Relaxed structures: amorphous Al40Si40Y20 oxynitride with 50% N

A learned potential made each cell by melting and quenching, and DFT then relaxed it at 0 K.

A cell of the glass, with its volume free (Al17N29O28Si17Y8), relaxed in r2SCAN+rVV10:
99
Lattice="10.517 0 0 0 10.517 0 0 0 10.517" pbc="T T T"
Al 4.578 1.329 0.168
O 4.731 10.095 0.192
N 0.072 4.206 0.253
Si 9.672 2.867 0.492
N 6.719 5.846 0.558
Al 10.127 8.455 0.621
N 1.704 6.15 0.822
Si 5.076 5.668 0.904
O 4.393 7.331 0.94
N 7.562 0.775 1.128
O 3.137 2.024 1.122
Si 5.083 8.859 1.192
O 5.574 2.445 1.269
O 8.258 3.373 1.258
Si 0.169 5.519 1.284
N 6.711 8.538 1.427
N 9.506 6.805 1.504
Al 7.615 6.905 1.643
Si 7.119 2.255 1.818
O 10.249 2.099 1.908
N 0.966 9.187 1.991
Si 7.5 9.895 2.075
Y 2.549 7.583 2.295
O 9.027 9.313 2.282
Y 1.538 0.941 2.42
Al 4.145 3.101 2.39
N 4.883 4.924 2.458
O 4.238 9.374 2.563
N 10.462 4.817 3.046
Al 9.24 3.266 3.054
Si 10.326 9.088 3.258
N 7.48 6.134 3.424
Al 9.378 6.326 3.427
N 7.449 2.603 3.465
N 2.444 3.203 3.502
N 6.916 10.172 3.613
N 4.62 1.804 3.745
Al 5.122 10.468 3.727
Si 5.805 5.59 3.775
O 2.213 5.973 3.866
Si 1.422 4.496 4.038
O 10.384 10.428 4.248
N 10.094 7.781 4.288
O 9.886 2.604 4.538
N 5.104 6.922 4.554
Si 3.173 2.138 4.693
Al 6.046 2.561 4.717
N 2.313 0.636 4.818
Y 7.06 8.031 4.846
Y 8.375 0.86 4.867
O 5.496 4.307 5.008
Al 3.363 6.806 4.991
N 2.509 8.373 5.403
N 4.881 9.937 5.466
N 1.094 4.163 5.731
Si 3.214 9.909 5.748
Al 0.703 0.357 5.828
Al 0.663 7.926 5.802
Si 10.206 3.199 6.061
N 6.582 1.578 6.187
N 3.633 2.75 6.212
O 7.611 9.711 6.209
Si 4.297 4.302 6.281
N 3.262 5.664 6.402
O 8.099 7.121 6.537
Si 6.14 10.449 6.598
N 10.3 1.608 6.806
N 8.997 4.094 6.793
Si 1.596 5.36 6.912
N 0.404 6.537 6.896
O 0.475 9.386 6.853
Al 9.178 5.877 7.203
O 2.929 0.045 7.275
O 5.169 4.437 7.61
Y 4.49 7.508 7.723
Al 3.313 1.755 7.785
O 5.686 9.341 7.778
Y 7.852 2.506 7.924
Y 7.809 8.577 8.254
O 7.571 0.377 8.534
Al 1.276 9.114 8.518
Al 0.38 1.456 8.599
O 1.862 2.417 8.572
O 1.819 5.19 8.557
O 6.238 6.827 8.692
O 2.663 7.933 8.725
O 8.644 6.092 8.942
N 4.614 2.194 9.065
Si 5.155 3.803 9.127
O 6.831 4.061 9.242
O 0.985 0.035 9.379
Si 7.172 5.719 9.478
Al 1.628 6.691 9.551
O 0.386 7.929 9.604
N 9.453 1.91 9.676
Al 8.406 0.421 10.052
Y 2.237 3.786 10.226
N 4.31 4.774 10.218
O 8.874 9.265 10.173

A cell of the glass, with its volume free (Al17N28O29Si16Y9), relaxed in r2SCAN+rVV10:
99
Lattice="10.5279 0 0 0 10.5279 0 0 0 10.5279" pbc="T T T"
O 8.881 1.488 0.048
N 9.356 7.04 0.036
O 8.013 3.826 0.056
Si 2.713 5.92 0.087
N 5.688 4.922 0.23
Si 8.664 10.448 0.254
Si 4.51 1.2 0.414
O 5.918 2.197 0.39
N 3.67 7.212 0.418
O 6.472 7.531 0.445
Al 9.519 3.006 0.795
Al 5.895 9.129 0.815
Si 6.573 3.664 0.895
Si 10.387 6.061 1.008
Al 5.186 6.464 1.102
O 7.297 10.182 1.121
O 9.817 9.921 1.234
O 1.387 1.097 1.263
O 2.735 4.933 1.367
Al 1.052 9.873 1.382
O 2.786 9.443 1.458
N 9.834 4.588 1.79
N 4.432 0.941 2.129
O 0.298 6.912 2.338
N 6.838 3.622 2.613
Y 9.105 8.447 2.592
N 5.253 8.951 2.601
Si 3.876 9.899 2.601
N 9.748 2.177 2.771
Y 6.722 1.148 2.901
Si 2.838 4.799 2.944
O 5.32 6.217 2.929
Y 2.599 1.942 3.059
Si 10.461 3.665 3.15
O 4.114 3.787 3.057
O 0.728 9.279 3.118
O 8.187 6.501 3.204
Al 8.202 4.685 3.299
N 1.542 3.914 3.526
Al 5.581 4.612 3.728
N 8.551 10.318 3.734
O 2.772 6.202 3.839
Al 5.381 7.72 3.917
Si 9.491 1.149 4.157
N 3.07 10.169 4.156
Y 0.573 6.182 4.421
N 9.639 4.384 4.493
Si 1.394 9.813 4.482
O 0.647 0.807 4.704
Si 7.896 6.686 4.859
N 7.027 5.171 4.968
N 6.148 0.478 5.079
O 3.689 2.067 5.139
N 6.836 8.002 5.061
Al 7.543 9.748 5.16
O 4.318 4.735 5.294
Al 4.368 0.395 5.397
N 8.612 1.99 5.432
Al 3.385 6.174 5.513
N 9.409 7.125 5.517
O 4.441 7.545 5.557
N 1.032 8.882 5.868
Si 9.393 3.469 5.98
Si 4.179 3.314 6.144
Al 6.899 1.685 6.361
Si 9.92 8.465 6.426
N 5.813 3.201 6.648
O 1.973 6.32 6.563
N 8.758 9.625 6.564
Si 6.865 4.632 6.654
Al 5.877 7.529 6.733
Y 1.851 1.479 6.913
N 0.26 3.055 6.858
O 3.999 0.264 7.107
N 8.37 4.056 7.247
N 3.043 3.37 7.348
Al 1.826 7.999 7.313
N 6.309 5.969 7.579
O 6.15 8.878 7.838
O 0.056 7.916 8.013
Al 7.739 9.787 8.018
N 6.916 0.893 8.06
Y 1.297 4.576 8.155
Al 5.251 10.414 8.319
Y 9.302 2.028 8.411
O 2.96 8.481 8.454
O 0.871 0.975 8.736
Y 4.611 3.613 9.046
O 3.111 5.137 9.265
N 8.873 9.492 9.414
Y 7.421 5.981 9.625
Si 10.123 8.311 9.663
O 0.296 3.151 10.016
N 3.364 2.087 10.104
Al 1.553 1.803 10.165
Al 3.118 8.779 10.191
N 4.765 10.125 10.163
O 1.04 8.849 10.335
O 1.069 5.943 10.375

A cell of the glass, with its volume free (Al16N28O28Si17Y8), relaxed in r2SCAN+rVV10:
97
Lattice="10.4297 0 0 0 10.4297 0 0 0 10.4297" pbc="T T T"
N 1.066 9.267 0.056
Si 9.707 5.619 0.248
N 6.76 8.809 0.288
Y 1.044 1.093 0.461
O 4.082 8.138 0.73
Si 7.984 7.768 0.752
N 0.737 6.476 0.854
N 9.037 1.225 1.113
Al 6.226 5.191 1.074
Al 8.298 3.093 1.323
Si 3.456 4.294 1.291
Si 0.579 8.208 1.306
Si 3.811 1.361 1.373
Al 5.406 9.046 1.543
O 4.922 0.252 1.6
N 9.37 4.627 1.611
N 4.495 5.61 1.65
O 7.269 6.56 1.648
N 9.268 8.63 1.588
N 4.402 2.922 1.756
O 6.884 3.883 2.23
N 2.026 4.002 2.181
Si 8.907 10.251 2.19
Al 0.598 5.086 2.293
N 2.406 1.174 2.59
N 1.437 8.44 2.783
O 7.424 10.177 2.94
Al 4.479 6.7 3.044
O 5.202 8.337 3.14
Al 5.534 3.12 3.251
N 10.047 0.234 3.439
Si 2.018 2.763 3.382
Al 1.384 10.178 3.368
Y 7.997 5.781 3.617
O 0.345 2.82 3.677
O 0.457 6.012 3.807
O 8.118 1.998 3.928
O 5.908 6.161 3.914
O 5.609 1.437 3.958
Si 1.574 7.269 4.003
O 3.086 6.62 4.111
Si 7.052 0.715 4.219
Si 9.728 1.705 4.199
N 2.825 2.878 4.846
O 7.754 7.738 4.754
Al 5.95 7.78 4.777
O 5.664 3.872 4.851
O 1.792 10.29 5.097
Y 3.808 0.765 5.208
O 8.772 4.412 5.202
N 1.287 7.708 5.599
N 7.199 0.038 5.779
N 4.794 9.01 5.771
O 9.642 1.922 5.878
Si 5.453 4.825 6.128
Al 8.424 8.438 6.212
Si 1.042 9.289 6.2
Si 8.669 3.288 6.337
O 5.586 6.486 6.267
Y 0.224 5.723 6.351
Si 2.814 3.332 6.503
N 9.849 9.604 6.598
Y 3.404 7.271 6.682
Si 5.946 9.655 6.832
Al 8.632 0.598 6.997
N 3.952 4.608 6.952
O 9.093 6.971 7.041
O 3.419 1.866 7.131
O 7.653 2.267 7.133
O 6.689 4.482 7.221
N 1.393 3.818 7.27
O 9.339 4.077 7.61
N 7.084 8.608 7.586
O 1.957 9.307 7.572
Y 7.176 6.481 8.191
O 1.193 6.727 8.232
N 5.273 10.408 8.289
Si 0.246 3.437 8.416
Al 6.875 3.192 8.505
Al 4.247 1.464 8.678
Y 10.19 8.493 8.686
Al 4.435 4.518 8.816
O 3.854 7.249 8.773
N 8.399 0.22 8.851
O 5.187 2.909 8.866
Al 6.852 9.706 9.141
N 10.423 1.982 9.166
Y 3.175 9.26 9.491
O 0.198 4.666 9.612
Al 1.634 5.797 9.632
N 5.81 5.472 9.728
Si 8.844 1.543 9.798
N 8.77 6.828 9.935
N 7.876 2.961 9.966
N 3.106 4.842 10.069
N 3.187 1.165 10.191
Al 4.357 6.563 10.363

A cell of the glass, with its volume free (Al17N29O28Si17Y8), relaxed in r2SCAN+rVV10:
99
Lattice="10.5512 0 0 0 10.5512 0 0 0 10.5512" pbc="T T T"
N 4.054 1.879 0.518
Si 4.077 3.645 0.508
Y 10.413 9.361 0.456
N 5.868 3.796 0.794
N 2.132 10.002 0.801
O 7.633 1.325 0.911
N 1.225 7.354 0.869
Al 5.886 1.922 1.019
Si 2.612 8.384 0.985
Y 0.8 3.484 1.219
O 10.343 0.999 1.272
O 5.939 8.532 1.364
O 7.205 6.018 1.464
Al 3.094 0.746 1.663
O 3.017 4.202 1.732
Si 6.568 4.629 2.127
Al 7.257 7.644 2.105
O 8.586 8.844 2.063
N 10.354 5.282 2.222
Si 0.724 6.709 2.382
O 3.347 8.095 2.478
O 4.466 10.531 2.567
Si 0.3 1.146 2.786
O 5.894 2.061 2.81
Al 4.916 8.82 2.833
N 1.931 1.509 2.888
N 7.865 3.952 2.963
O 5.188 5.05 3.02
O 0.216 8.182 3.019
O 10.164 2.758 3.149
Y 8.032 1.726 3.188
Al 3.257 5.057 3.338
Si 9.434 4.443 3.368
Si 9.441 8.952 3.536
N 1.919 6.41 3.553
O 6.206 7.601 3.6
N 9.975 0.07 3.801
Al 5.106 0.954 3.872
Si 2.953 7.71 4.261
O 2.434 3.934 4.426
Al 5.58 6.104 4.368
Al 2.33 2.231 4.495
O 4.245 8.906 4.542
O 6.57 0.364 4.659
N 8.602 8.199 4.739
N 3.905 6.347 4.946
N 9.676 5.002 5.002
O 3.886 1.494 5.063
O 6.748 5.257 5.295
Al 10.155 0.748 5.541
N 8.822 1.983 5.573
Y 1.41 5.541 5.719
Al 8.936 6.671 5.65
Y 6.526 8.844 5.682
O 1.152 1.788 5.79
N 2.076 8.077 5.847
Al 7.242 1.312 6.114
Al 9.359 3.6 6.238
N 5.941 2.677 6.29
Si 4.375 2.091 6.583
Si 6.564 4.247 6.561
Al 3.659 7.279 6.575
N 10.269 10.006 6.861
N 10.398 7.071 7.011
Si 0.819 8.525 6.972
N 3.146 3.163 7.062
N 7.763 6.999 7.167
N 7.232 10.4 7.238
O 8.015 4.059 7.293
N 5.151 7.943 7.256
Si 1.55 2.531 7.351
N 0.255 3.712 7.463
O 2.863 5.97 7.518
O 4.543 0.863 7.653
N 5.678 5.101 7.74
Si 6.18 6.798 7.869
Al 3.91 4.569 8.022
Al 8.698 9.769 8.046
Si 9.139 7.005 8.182
Si 0.435 0.106 8.38
Al 6.091 0.496 8.493
N 1.562 1.318 8.489
N 1.283 9.109 8.583
Si 10.167 4.163 9.041
O 9.268 5.621 9.067
O 9.045 8.335 9.126
O 6.993 1.871 9.184
N 9.463 0.378 9.305
Y 3.223 10.267 9.288
O 6.402 6.952 9.507
Y 7.16 4.623 9.656
Y 2.262 6.3 9.653
O 5.499 9.933 9.655
N 3.686 4.581 9.765
O 0.906 4.552 9.927
Si 8.465 1.661 10.014
N 9.169 3.205 10.016
Al 5.419 8.273 10.246
N 3.644 7.987 10.265

A cell of the glass, with its volume free (Al17N28O29Si16Y9), relaxed in r2SCAN+rVV10:
99
Lattice="10.6015 0 0 0 10.6015 0 0 0 10.6015" pbc="T T T"
Si 5.092 9.077 0.02
N 8.443 4.839 0.122
N 4.044 7.688 0.058
O 1.118 1.182 0.304
Si 6.828 5.149 0.597
Si 8.204 3.211 0.699
O 1.934 9.144 0.752
N 6.475 3.457 1.029
N 0.602 4.123 1.067
Al 2.395 4.796 1.158
Si 2.754 7.778 1.323
Al 4.834 0.417 1.632
N 1.7 6.458 1.586
Y 7.944 8.38 1.587
N 5.783 9.386 1.563
N 3.695 3.546 1.734
O 6.756 6.202 1.784
O 3.078 0.645 1.885
Si 0.158 5.846 1.914
O 9.53 6.902 1.969
Y 0.524 10.491 1.989
O 8.811 2.854 2.217
Al 10.498 3.331 2.609
Al 5.445 3.399 2.634
Al 2.679 2.156 2.708
N 3.67 7.834 2.715
O 5.614 1.563 2.812
N 9.071 9.999 2.822
Si 5.132 8.617 2.977
N 0.822 1.887 3.178
N 10.323 4.985 3.397
O 6.532 7.885 3.514
Y 7.907 5.892 3.722
O 0.753 9.114 3.792
Y 8.347 1.357 3.984
N 6.082 4.323 4.149
Si 9.769 9.271 4.198
N 4.67 9.71 4.195
N 3.376 1.918 4.385
Al 5.082 0.849 4.468
Y 2.713 8.551 4.626
O 1.526 6.303 4.938
O 8.945 8.032 4.86
O 6.782 0.452 5.016
Si 0.286 5.234 4.961
Y 1.145 1.536 5.354
O 9.771 10.501 5.388
Al 5.393 5.574 5.452
Y 6.607 8.939 5.467
N 8.398 2.959 5.599
O 3.721 4.44 5.565
Si 3.789 2.831 5.7
Al 6.655 3.331 5.724
O 0.677 3.813 5.7
O 6.965 6.558 5.722
N 4.151 6.989 5.833
O 9.693 5.786 5.937
O 5.254 2.14 6.065
Al 2.754 5.796 6.061
O 2.148 10.302 6.071
Al 8.486 6.926 6.652
O 2.76 2.418 6.895
O 5.91 4.503 6.892
O 5.075 9.279 7.07
Al 9.535 9.928 7.126
Y 9.518 3.77 7.236
Si 4.218 7.912 7.279
N 8.125 8.694 7.402
O 1.932 5.824 7.569
Si 1.895 9.772 7.617
N 0.358 9.03 7.735
O 9.418 0.974 7.84
N 2.752 8.316 7.967
N 8.209 5.667 8.095
Al 6.408 5.474 8.234
Al 1.065 7.4 8.211
Y 5.076 0.571 8.331
O 4.962 6.762 8.286
Si 2.436 2.169 8.498
N 2.379 0.467 8.65
O 6.937 1.453 8.732
N 1.099 3.166 8.83
Al 1.488 4.957 9.053
Si 7.809 8.756 9.089
Si 8.445 1.07 9.16
O 3.903 2.536 9.248
N 0.108 6.165 9.273
O 6.179 9.027 9.397
Si 9.029 6.092 9.591
Si 4.297 6.284 9.789
O 8.448 10.138 9.809
N 3.092 5.098 10.035
N 5.65 5.202 9.954
N 8.25 7.517 10.102
N 9.078 2.223 10.231
N 4.412 0.023 10.418
Al 0.299 2.652 10.407
Al 4.477 3.691 10.501
Al 2.56 0.125 10.564

A cell of the glass, with its volume free (Al16N28O28Si17Y8), relaxed in r2SCAN+rVV10:
97
Lattice="10.6078 0 0 0 10.6078 0 0 0 10.6078" pbc="T T T"
Si 5.529 5.037 0.071
O 6.893 6.162 0.083
O 8.994 7.901 0.118
Al 6.318 10.179 0.24
Si 0.825 5.087 0.331
O 10.505 10.058 0.343
Si 3.15 10.558 0.402
O 1.358 7.935 0.743
N 6.17 3.745 0.87
Si 5.855 7.277 0.918
N 4.768 0.186 0.987
N 9.871 5.354 1.035
N 4.538 6.188 0.966
O 7.903 10.296 0.968
Si 1.38 2.296 1.154
Y 4.421 2.39 1.208
Si 0.993 9.298 1.513
Al 9.415 0.378 1.694
O 1.841 5.357 1.656
N 2.348 10.178 1.861
N 0.06 1.676 1.997
Al 3.259 6.275 2.31
N 2.457 2.784 2.42
Si 6.683 3.751 2.485
N 6.249 7.788 2.457
Y 8.483 8.444 2.513
Si 9.33 5.039 2.709
O 10.465 9.425 2.678
N 8.32 3.632 2.771
Y 4.366 9.376 2.932
N 5.709 2.496 3.148
Al 1.723 4.297 3.177
N 8.419 6.374 3.247
N 8.553 0.766 3.296
Al 9.563 2.398 3.355
O 6.036 5.081 3.383
O 3.11 7.654 3.393
Al 6.833 1.173 3.656
Si 6.761 6.571 3.692
N 10.589 4.34 3.781
O 3.108 5.213 3.838
Y 1.682 1.206 3.953
O 5.873 10.385 4.151
O 3.28 10.45 4.472
O 8.274 9.064 4.639
Y 4.641 3.743 4.738
Al 9.214 0.04 4.896
N 10.277 1.834 5.14
N 6.359 7.186 5.203
O 2.642 2.981 5.362
O 7.092 1.507 5.455
Y 2.718 6.881 5.536
Al 10.169 3.708 5.59
Si 7.479 8.259 5.845
Al 5.993 0.115 5.853
Si 3.197 10.323 6.078
N 10.099 9.93 6.3
O 1.936 0.603 6.394
N 8.499 3.969 6.477
O 3.274 8.757 6.507
Si 7.308 2.713 6.641
N 5.74 3.378 6.684
O 8.643 7.399 6.742
O 4.538 0.297 6.797
Al 0.262 0.864 6.811
Si 2.362 3.724 6.812
O 0.799 7.014 6.752
N 0.749 4.25 6.918
N 6.885 9.526 6.922
N 3.547 5.074 6.96
Al 10.253 8.332 7.038
Al 8.078 5.68 7.266
Si 5.223 4.648 7.652
O 6.382 5.805 7.718
N 7.884 1.661 7.877
Al 0.366 5.722 7.981
Si 7.528 0.029 8.157
O 2.712 2.869 8.18
Y 4.784 8.968 8.344
N 0.307 1.581 8.481
Y 9.407 3.11 8.734
N 9.253 5.551 8.72
O 3.434 7.326 8.781
O 0.274 8.468 8.844
Al 3.198 5.607 8.861
O 8.724 9.839 8.915
O 6.226 0.025 9.166
Si 1.624 2.256 9.243
N 4.68 4.6 9.303
N 1.462 5.91 9.528
Al 1.937 7.887 9.652
O 2.957 9.523 9.75
Si 9.73 9.071 9.872
Al 8.762 6.162 10.386
N 0.937 3.415 10.46
O 5.796 8.492 10.454
N 2.436 1.47 10.572
